Relaxed structures: Fm-3m SrTe(100) on P213 OsSi(100)

1 cell of SrTe(100) on 1 of OsSi(100), with [01-1] along [010]; the film is strained by +0.4% and +0.4% in the plane and +0.1% along its normal. The learned potential PET-MAD placed the film on the substrate, for up to three pairs of terminations. DFT then relaxed up to 6 Å on each side of the interface, with the rest of the substrate held and the rest of the film rigid, and the same atoms of each slab alone.

The interface (20 Os, 20 Si, 6 Sr and 6 Te atoms), relaxed in r2SCAN+rVV10:
52
Lattice="4.7442 0 0 0 4.7442 0 0 0 56" pbc="T T F"
Os 0.487 1.967 7.438
Si 2.908 2.826 7.402
Si 0.393 4.318 8.051
Os 2.871 0.479 8.284
Os 1.838 2.956 9.613
Si 4.295 1.938 9.667
Si 1.984 0.437 10.497
Os 4.171 4.16 10.672
Os 0.574 1.776 11.869
Si 2.781 2.781 12.035
Si 0.409 4.335 12.852
Os 2.966 0.594 13.037
Os 1.778 2.966 14.222
Si 4.335 1.963 14.407
Si 1.963 0.409 15.225
Os 4.15 4.15 15.41
Os 0.594 1.778 16.594
Si 2.781 2.781 16.779
Si 0.409 4.335 17.597
Os 2.966 0.594 17.782
Os 1.778 2.966 18.966
Si 4.335 1.963 19.151
Si 1.963 0.409 19.969
Os 4.15 4.15 20.154
Os 0.594 1.778 21.338
Si 2.781 2.781 21.523
Si 0.409 4.335 22.341
Os 2.966 0.594 22.526
Os 1.778 2.966 23.71
Si 4.335 1.963 23.895
Si 1.955 0.408 24.725
Os 4.167 4.158 24.885
Os 0.567 1.784 26.069
Si 2.747 2.83 26.252
Os 2.917 0.605 27.149
Si 0.401 4.345 27.166
Os 1.809 2.853 28.457
Si 4.282 2.01 28.758
Si 1.821 0.447 29.341
Os 4.178 4.403 29.507
Sr 2.445 2.461 31.868
Te 0.053 0.019 32.124
Te 2.308 2.374 35.312
Sr 4.676 0.001 35.38
Te 4.681 0.007 38.666
Sr 2.309 2.379 38.666
Sr 4.681 0.007 42.01
Te 2.309 2.379 42.01
Te 4.685 0.011 45.313
Sr 2.317 2.384 45.356
Sr 4.688 0.009 48.567
Te 2.314 2.382 48.691

The strained slab of Fm-3m SrTe(100) alone (6 Sr and 6 Te atoms), relaxed in r2SCAN+rVV10:
12
Lattice="4.7442 0 0 0 4.7442 0 0 0 30.24" pbc="T T F"
Te 4.698 0.043 6.767
Sr 2.328 2.414 6.891
Sr 4.697 0.042 10.102
Te 2.323 2.415 10.145
Te 4.694 0.04 13.447
Sr 2.322 2.412 13.447
Sr 4.694 0.04 16.791
Te 2.322 2.412 16.791
Te 4.697 0.044 20.094
Sr 2.329 2.417 20.137
Sr 4.7 0.043 23.348
Te 2.326 2.416 23.473
